Relaxed surfaces of BaCaAu4 (P6/mmm)

Miller indices refer to the conventional cell with roughly a = 4.8 Å, c = 7.8 Å. A slab's termination, or an adsorbate's site, needn't be the most stable one. Unless it was free, the lattice is the bulk crystal's, which may come from another functional.

A (10-12) slab (20 Au, 5 Ba and 5 Ca atoms), relaxed in r2SCAN:
30
Lattice="4.7663 0 0 0 11.3248 0 0 0 28.5133" pbc="T T F"
Au 2.383 2.924 8.217
Au 0 8.981 8.523
Ba 0 5.276 8.669
Ca 2.383 10.905 8.695
Au 0 1.727 8.823
Au 2.383 7.761 9.178
Au 0 11.068 10.71
Au 2.383 5.888 11.187
Ca 0 7.991 11.405
Ba 2.383 2.307 11.472
Au 2.383 10.137 11.728
Au 0 4.847 12.106
Au 2.383 8.047 13.508
Au 0 2.872 14.043
Ca 2.383 4.951 14.257
Ba 0 10.614 14.257
Au 0 7.031 14.471
Au 2.383 1.855 15.005
Au 0 5.056 16.407
Au 2.383 11.09 16.786
Ba 2.383 7.596 17.041
Ca 0 1.912 17.109
Au 2.383 4.015 17.326
Au 0 10.16 17.803
Au 2.383 2.142 19.335
Au 0 8.176 19.69
Ba 0 4.627 19.844
Ca 2.383 10.323 19.818
Au 0 0.921 19.99
Au 2.383 6.979 20.296

A (0001) slab (16 Au, 4 Ba and 4 Ca atoms), relaxed in r2SCAN:
24
Lattice="4.7663 0 0 0 8.2554 0 0 0 31.3048" pbc="T T F"
Ba 0 0 8.255
Au 2.383 1.368 10.131
Au 2.383 6.887 10.131
Au 0 2.734 10.218
Au 0 5.522 10.218
Ca 2.383 4.128 11.64
Ca 0 0 11.862
Au 2.383 1.378 13.433
Au 0 2.754 13.356
Au 0 5.501 13.356
Au 2.383 6.877 13.433
Ba 2.383 4.128 15.607
Ba 0 0 15.697
Au 2.383 1.373 17.949
Au 0 2.749 17.871
Au 0 5.506 17.871
Au 2.383 6.882 17.949
Ca 2.383 4.128 19.443
Ca 0 0 19.665
Au 2.383 1.394 21.087
Au 2.383 6.861 21.087
Au 0 2.759 21.174
Au 0 5.496 21.174
Ba 2.383 4.128 23.05

A (11-24) slab (28 Au, 7 Ba and 7 Ca atoms), relaxed in r2SCAN:
42
Lattice="8.2554 0 0 0 12.2869 0 0 0 25.3209" pbc="T T F"
Au 2.761 3.62 8.193
Au 5.495 3.62 8.193
Ca 4.128 0.551 8.318
Ba 4.128 6.769 8.261
Au 2.755 10.093 8.545
Au 5.5 10.093 8.545
Au 1.359 1.612 9.431
Au 6.897 1.612 9.431
Ca 0 10.967 9.624
Ba 0 4.839 9.656
Au 1.366 8.137 9.879
Au 6.89 8.137 9.879
Au 2.738 12.052 10.914
Au 5.517 12.052 10.914
Ba 4.128 3.051 11.202
Ca 4.128 9.199 11.198
Au 2.753 6.313 11.375
Au 5.502 6.313 11.375
Au 1.373 10.213 12.443
Au 6.882 10.213 12.443
Ba 0 1.194 12.66
Ca 0 7.337 12.66
Au 1.373 4.462 12.878
Au 6.882 4.462 12.878
Au 2.753 8.361 13.946
Au 5.502 8.361 13.946
Ca 4.128 5.475 14.123
Ba 4.128 11.623 14.119
Au 2.738 2.622 14.407
Au 5.517 2.622 14.407
Au 1.366 6.537 15.442
Au 6.89 6.537 15.442
Ca 0 3.707 15.697
Ba 0 9.835 15.665
Au 1.359 0.775 15.89
Au 6.897 0.775 15.89
Au 2.755 4.581 16.776
Au 5.5 4.581 16.776
Ca 4.128 1.836 17.003
Ba 4.128 7.905 17.059
Au 2.761 11.054 17.128
Au 5.495 11.054 17.128

A (10-13) slab (40 Au, 10 Ba and 10 Ca atoms), relaxed in r2SCAN:
60
Lattice="9.5325 0 0 2.3831 14.6096 0 0 0 26.7516" pbc="T T F"
Ba 9.53 0.415 8.07
Au 4.764 3.663 8.508
Au 9.532 3.745 8.567
Au 2.356 2.394 9.094
Au 7.174 2.395 9.094
Ca 2.417 5.519 9.078
Ca 7.113 5.513 9.068
Au 7.152 8.832 9.207
Au 2.381 8.869 9.226
Au 4.758 7.578 9.638
Au 9.541 7.553 9.589
Ba 4.788 11.031 10.202
Ba 9.512 11.022 10.206
Au 2.364 0.054 10.563
Au 7.169 0.054 10.564
Ca 4.765 1.997 11.049
Au 2.383 13.364 11.023
Au 4.766 5.253 11.103
Au 9.532 5.28 11.112
Ca 9.535 2.097 11.254
Au 7.15 13.464 11.264
Au 2.382 4.122 11.883
Au 7.149 4.115 11.877
Ba 2.383 7.619 12.341
Ba 7.149 7.597 12.31
Au 7.149 11.113 12.712
Au 2.384 11.196 12.737
Au 2.403 1.724 13.237
Au 7.13 1.72 13.235
Ca 4.766 13.168 13.376
Ca 9.533 13.168 13.376
Au 4.746 10.002 13.515
Au 9.552 10.006 13.517
Au 4.765 0.53 14.015
Au 9.533 0.613 14.04
Ba 4.766 4.107 14.411
Ba 9.533 4.129 14.442
Au 4.767 7.604 14.868
Au 9.533 7.611 14.875
Ca 7.147 9.629 15.497
Au 2.383 12.872 15.488
Au 7.15 6.447 15.64
Au 2.383 6.473 15.648
Ca 2.385 9.729 15.702
Au 7.149 12.972 15.729
Au 4.785 11.672 16.189
Au 9.513 11.672 16.188
Ba 2.361 0.695 16.55
Ba 7.17 0.704 16.546
Au 2.392 4.148 17.113
Au 7.141 4.173 17.163
Au 4.769 2.857 17.526
Au 9.53 2.894 17.545
Ca 4.732 6.207 17.673
Ca 9.568 6.213 17.684
Au 4.793 9.332 17.658
Au 9.508 9.332 17.658
Au 7.15 7.981 18.185
Au 2.385 8.063 18.244
Ba 7.152 11.311 18.681
